Relaxed structures from a DFT study of gaseous AlH(OtBu); name: (tert-butoxo)hydridoaluminium

They can include metastable forms and fragments. An ion may have rearranged or come apart. Learned potentials proposed many of the starting structures.

The neutral form of AlH(OtBu) (1 Al, 4 C, 10 H and 1 O atoms, doublet), relaxed in ωB97X-D3(BJ):
16
pbc="F F F"
Al -0.37 -1.144 2.522
H 0.578 -1.339 3.803
C -1.078 1.074 -0.018
C 0.065 0.057 -0.091
C 1.321 0.704 -0.68
C -0.352 -1.161 -0.922
O 0.394 -0.367 1.227
H -1.336 1.457 -1.018
H -0.787 1.926 0.616
H -1.979 0.609 0.414
H 1.138 1.06 -1.706
H 2.146 -0.024 -0.702
H 1.632 1.559 -0.061
H -0.579 -0.875 -1.961
H 0.459 -1.906 -0.935
H -1.251 -1.63 -0.49

The cation of AlH(OtBu) (1 Al, 4 C, 10 H and 1 O atoms, charge +1, singlet), relaxed in ωB97X-D3(BJ):
16
pbc="F F F"
Al -1.639 1.31 -0.923
H -2.947 2.128 -0.987
C 1.593 0.499 0.228
C 0.251 -0.091 -0.18
C -0.835 0.21 0.878
C 0.326 -1.581 -0.48
O -0.21 0.6 -1.388
H 1.982 0 1.127
H 1.51 1.579 0.431
H 2.314 0.359 -0.59
H -1.834 -0.217 0.589
H -0.906 1.308 1.108
H -0.662 -0.233 1.87
H -0.656 -1.98 -0.778
H 0.681 -2.139 0.4
H 1.03 -1.75 -1.307

The anion of AlH(OtBu) (1 Al, 4 C, 10 H and 1 O atoms, charge -1, singlet), relaxed in ωB97X-D3(BJ):
16
pbc="F F F"
Al -1.575 1.553 -1.932
H -2.65 0.346 -1.321
C 1.667 0.334 0.366
C 0.197 0.147 -0.048
C -0.709 0.304 1.185
C 0.008 -1.255 -0.653
O -0.105 1.132 -1.002
H 1.98 -0.411 1.12
H 1.809 1.344 0.784
H 2.317 0.24 -0.519
H -1.761 0.2 0.876
H -0.569 1.307 1.621
H -0.484 -0.452 1.959
H -1.039 -1.37 -0.975
H 0.252 -2.051 0.073
H 0.66 -1.369 -1.534
